Relaxed structures: P42/mnm ZnF2(100) on R-3c InBO3(10-14)

5 cells of ZnF2(100) on 2 of InBO3(10-14), with [010] along [1-210]; the film is strained by +3.3% and −3.0% in the plane and −0.4% along its normal. The learned potential PET-MAD placed the film on the substrate, for up to three pairs of terminations. DFT then relaxed up to 6 Å on each side of the interface, with the rest of the substrate held and the rest of the film rigid, and the same atoms of each slab alone.

The interface (28 B, 80 F, 28 In, 84 O and 40 Zn atoms), relaxed in r2SCAN+rVV10:
260
Lattice="4.8395 0 0 0 15.195 0 0 0 51.2" pbc="T T F"
O 3.188 1.444 6.536
O 1.648 5.245 6.536
O 3.188 9.042 6.536
O 1.648 12.843 6.536
O 1.082 2.351 7.231
O 3.754 6.149 7.23
O 1.082 9.948 7.231
O 3.754 13.747 7.23
B 2.482 2.333 7.257
B 2.356 6.133 7.257
B 2.482 9.931 7.257
B 2.356 13.73 7.257
In 4.783 0.48 7.422
In 0.053 4.28 7.421
In 4.783 8.078 7.422
In 0.053 11.877 7.421
O 3.124 3.273 8.093
O 1.713 7.07 8.097
O 3.124 10.871 8.093
O 1.713 14.668 8.097
O 4.143 0.775 9.438
O 0.694 4.572 9.438
O 4.143 8.372 9.438
O 0.694 12.169 9.438
B 0.001 1.67 10.211
O 1.375 1.676 10.168
In 2.441 3.561 10.17
O 3.464 5.474 10.169
B 4.838 5.469 10.21
In 2.396 7.36 10.17
B 0.001 9.268 10.211
O 1.375 9.274 10.168
In 2.442 11.159 10.17
O 3.464 13.071 10.169
B 4.838 13.066 10.21
In 2.396 14.957 10.17
O 4.157 2.56 11
O 0.68 6.361 10.998
O 4.157 10.157 11
O 0.68 13.958 10.998
O 3.109 0.087 12.213
O 1.731 3.886 12.213
O 3.109 7.685 12.213
O 1.731 11.483 12.213
O 1.042 0.965 13.022
B 2.42 0.965 13.022
In 0 2.864 13.022
B 2.42 4.764 13.022
O 3.798 4.764 13.022
In 0 6.663 13.022
O 1.042 8.562 13.022
B 2.42 8.562 13.022
In 0 10.462 13.022
B 2.42 12.361 13.022
O 3.798 12.361 13.022
In 0 14.261 13.022
O 3.109 1.843 13.83
O 1.731 5.641 13.83
O 3.109 9.44 13.83
O 1.731 13.239 13.83
O 0.689 3.17 15.053
O 4.151 6.969 15.053
O 0.689 10.767 15.053
O 4.151 14.566 15.053
B 0 0.249 15.862
O 1.378 0.249 15.862
In 2.42 2.148 15.862
B 0 4.048 15.862
O 3.462 4.048 15.862
In 2.42 5.947 15.862
B 0 7.846 15.862
O 1.378 7.846 15.862
In 2.42 9.746 15.862
B 0 11.645 15.862
O 3.462 11.645 15.862
In 2.42 13.544 15.862
O 4.151 1.127 16.67
O 0.689 4.925 16.67
O 4.151 8.724 16.67
O 0.689 12.523 16.67
O 1.731 2.454 17.892
O 3.109 6.253 17.892
O 1.731 10.051 17.892
O 3.109 13.85 17.892
In 0 1.432 18.701
B 2.42 3.332 18.701
O 3.798 3.332 18.701
In 0 5.231 18.701
O 1.042 7.13 18.701
B 2.42 7.13 18.701
In 0 9.03 18.701
B 2.42 10.929 18.701
O 3.798 10.929 18.701
In 0 12.828 18.701
O 1.042 14.728 18.701
B 2.42 14.728 18.701
O 3.109 0.41 19.509
O 1.731 4.209 19.509
O 3.109 8.008 19.509
O 1.731 11.807 19.509
O 0.683 1.759 20.725
O 0.689 9.313 20.729
O 4.151 13.135 20.701
O 4.16 5.535 20.767
In 2.412 0.745 21.507
B 0.004 2.628 21.547
O 3.468 2.639 21.549
O 3.458 10.207 21.525
B 4.835 10.206 21.505
In 2.423 12.119 21.498
B 0.006 14.025 21.483
O 1.378 14.029 21.491
In 2.426 4.538 21.584
O 1.375 6.426 21.57
B 4.833 6.428 21.578
In 2.41 8.317 21.598
O 0.682 11.12 22.271
O 4.149 14.914 22.269
O 0.712 3.465 22.381
O 4.143 7.301 22.385
O 1.768 0.973 23.549
O 3.111 12.449 23.499
O 1.626 8.725 23.646
O 3.099 4.77 23.686
O 1.017 5.678 24.338
In 4.818 11.402 24.26
O 1.034 13.323 24.272
B 2.4 13.309 24.303
In 4.834 15.192 24.256
B 2.432 1.804 24.432
O 3.804 1.875 24.389
In 0.027 3.764 24.407
B 2.407 5.749 24.414
B 2.367 9.611 24.412
O 3.737 9.561 24.366
In 4.779 7.598 24.494
O 3.101 14.172 25.12
O 2.996 6.712 25.155
O 1.759 10.61 25.159
O 1.69 2.508 25.347
F 0.448 8.748 26.35
F 4.613 11.984 26.339
F 0.325 0.086 26.369
F 4.625 3.702 26.515
F 0.442 6.24 26.75
Zn 3.563 13.744 26.909
Zn 1.361 1.611 27.104
Zn 1.327 10.775 27.075
Zn 1.247 4.659 27.442
Zn 1.561 7.636 27.478
F 2.629 0.202 27.864
F 2.466 12.269 27.894
F 2.501 9.288 27.988
F 2.308 3.149 28.084
F 2.572 6.084 28.147
F 4.838 1.673 28.628
F 4.629 13.754 28.577
F 0.049 10.734 28.662
F 0.065 7.722 28.891
F 0.032 4.662 28.989
Zn 3.803 0.138 29.544
Zn 3.842 9.257 29.544
Zn 3.768 3.129 29.561
Zn 3.766 12.236 29.555
Zn 3.815 6.207 29.686
F 2.755 7.755 30.436
F 2.809 10.745 30.447
F 2.806 1.617 30.454
F 2.775 4.649 30.502
F 2.809 13.794 30.465
F 0.418 0.108 30.946
F 0.373 3.119 31.035
F 0.378 9.26 31.038
F 0.408 12.277 30.962
F 0.369 6.206 31.096
Zn 1.359 1.637 31.914
Zn 1.359 4.676 31.914
Zn 1.359 7.715 31.914
Zn 1.359 10.754 31.914
Zn 1.359 13.793 31.914
F 2.285 0.121 32.87
F 2.285 3.16 32.87
F 2.285 6.199 32.87
F 2.285 9.238 32.87
F 2.285 12.277 32.87
F 4.705 1.642 33.289
F 4.705 4.681 33.289
F 4.705 7.72 33.289
F 4.705 10.759 33.289
F 4.705 13.798 33.289
Zn 3.779 0.118 34.246
Zn 3.779 3.157 34.246
Zn 3.779 6.196 34.246
Zn 3.779 9.235 34.246
Zn 3.779 12.274 34.246
F 2.856 1.631 35.204
F 2.856 4.67 35.204
F 2.856 7.709 35.204
F 2.856 10.748 35.204
F 2.856 13.787 35.204
F 0.436 0.111 35.619
F 0.436 3.15 35.619
F 0.436 6.189 35.619
F 0.436 9.228 35.619
F 0.436 12.267 35.619
Zn 1.359 1.637 36.578
Zn 1.359 4.676 36.578
Zn 1.359 7.715 36.578
Zn 1.359 10.754 36.578
Zn 1.359 13.793 36.578
F 2.285 0.121 37.534
F 2.285 3.16 37.534
F 2.285 6.199 37.534
F 2.285 9.238 37.534
F 2.285 12.277 37.534
F 4.705 1.642 37.953
F 4.705 4.681 37.953
F 4.705 7.72 37.953
F 4.705 10.759 37.953
F 4.705 13.798 37.953
Zn 3.779 0.118 38.91
Zn 3.779 3.157 38.91
Zn 3.779 6.196 38.91
Zn 3.779 9.235 38.91
Zn 3.779 12.274 38.91
F 2.852 1.635 39.861
F 2.852 4.674 39.861
F 2.852 7.713 39.861
F 2.852 10.752 39.861
F 2.852 13.791 39.861
F 0.427 0.117 40.299
F 0.427 3.156 40.299
F 0.427 6.195 40.299
F 0.427 9.234 40.299
F 0.427 12.273 40.299
Zn 1.364 1.638 41.246
Zn 1.364 4.677 41.246
Zn 1.364 7.716 41.246
Zn 1.364 10.755 41.246
Zn 1.364 13.794 41.246
F 2.328 0.118 42.168
F 2.328 3.157 42.168
F 2.328 6.196 42.168
F 2.328 9.235 42.168
F 2.328 12.274 42.168
F 4.813 1.636 42.7
F 4.813 4.675 42.7
F 4.813 7.714 42.7
F 4.813 10.753 42.7
F 4.813 13.792 42.7
Zn 3.744 0.115 43.598
Zn 3.744 3.154 43.598
Zn 3.744 6.193 43.598
Zn 3.744 9.232 43.598
Zn 3.744 12.271 43.598
F 3.175 1.635 44.62
F 3.175 4.674 44.62
F 3.175 7.713 44.62
F 3.175 10.752 44.62
F 3.175 13.791 44.62

The strained slab of P42/mnm ZnF2(100) alone (80 F and 40 Zn atoms), relaxed in r2SCAN+rVV10:
120
Lattice="4.8395 0 0 0 15.195 0 0 0 32" pbc="T T F"
F 0.748 0.129 6.806
F 0.749 3.167 6.806
F 0.75 6.207 6.806
F 0.75 9.246 6.806
F 0.749 12.285 6.805
Zn 1.306 1.648 7.83
Zn 1.307 4.687 7.83
Zn 1.307 7.727 7.831
Zn 1.307 10.766 7.83
Zn 1.306 13.805 7.83
F 2.388 0.129 8.716
F 2.387 3.167 8.715
F 2.388 6.207 8.715
F 2.388 9.247 8.714
F 2.388 12.286 8.715
F 4.738 1.649 9.256
F 4.738 4.688 9.255
F 4.737 7.728 9.255
F 4.737 10.767 9.255
F 4.736 13.805 9.255
Zn 3.766 0.13 10.176
Zn 3.766 3.169 10.176
Zn 3.766 6.208 10.176
Zn 3.766 9.247 10.176
Zn 3.765 12.286 10.176
F 2.824 1.65 11.116
F 2.825 4.688 11.116
F 2.826 7.728 11.117
F 2.825 10.767 11.117
F 2.825 13.806 11.116
F 0.411 0.13 11.56
F 0.411 3.169 11.559
F 0.411 6.207 11.559
F 0.41 9.247 11.56
F 0.41 12.286 11.56
Zn 1.343 1.65 12.503
Zn 1.343 4.689 12.503
Zn 1.343 7.728 12.503
Zn 1.343 10.767 12.503
Zn 1.343 13.806 12.503
F 2.269 0.134 13.46
F 2.269 3.173 13.46
F 2.269 6.212 13.46
F 2.269 9.251 13.46
F 2.269 12.29 13.46
F 4.689 1.655 13.879
F 4.689 4.694 13.879
F 4.689 7.733 13.879
F 4.689 10.772 13.879
F 4.689 13.811 13.879
Zn 3.764 0.131 14.835
Zn 3.764 3.17 14.835
Zn 3.764 6.209 14.835
Zn 3.764 9.248 14.835
Zn 3.764 12.287 14.835
F 2.84 1.645 15.793
F 2.84 4.684 15.793
F 2.84 7.723 15.793
F 2.84 10.761 15.793
F 2.84 13.8 15.793
F 0.421 0.124 16.209
F 0.421 3.163 16.209
F 0.421 6.202 16.209
F 0.421 9.241 16.209
F 0.421 12.28 16.209
Zn 1.343 1.65 17.167
Zn 1.343 4.689 17.167
Zn 1.343 7.728 17.167
Zn 1.343 10.767 17.167
Zn 1.343 13.806 17.167
F 2.269 0.134 18.124
F 2.269 3.173 18.124
F 2.269 6.212 18.124
F 2.269 9.251 18.124
F 2.269 12.29 18.124
F 4.689 1.655 18.543
F 4.689 4.694 18.543
F 4.689 7.733 18.543
F 4.689 10.772 18.543
F 4.689 13.811 18.543
Zn 3.764 0.131 19.5
Zn 3.764 3.17 19.5
Zn 3.764 6.209 19.5
Zn 3.764 9.248 19.5
Zn 3.764 12.287 19.5
F 2.836 1.649 20.45
F 2.836 4.688 20.45
F 2.836 7.727 20.45
F 2.836 10.766 20.45
F 2.836 13.805 20.45
F 0.412 0.13 20.889
F 0.412 3.169 20.889
F 0.412 6.208 20.889
F 0.412 9.247 20.889
F 0.412 12.286 20.889
Zn 1.348 1.651 21.835
Zn 1.348 4.69 21.835
Zn 1.348 7.729 21.835
Zn 1.348 10.768 21.835
Zn 1.348 13.807 21.835
F 2.312 0.131 22.757
F 2.312 3.17 22.757
F 2.312 6.209 22.757
F 2.312 9.248 22.757
F 2.312 12.287 22.757
F 4.798 1.649 23.29
F 4.798 4.688 23.29
F 4.798 7.727 23.29
F 4.798 10.766 23.29
F 4.798 13.805 23.29
Zn 3.728 0.128 24.188
Zn 3.728 3.167 24.188
Zn 3.728 6.206 24.188
Zn 3.728 9.245 24.188
Zn 3.728 12.284 24.188
F 3.159 1.648 25.209
F 3.159 4.687 25.209
F 3.159 7.726 25.209
F 3.159 10.765 25.209
F 3.159 13.804 25.209
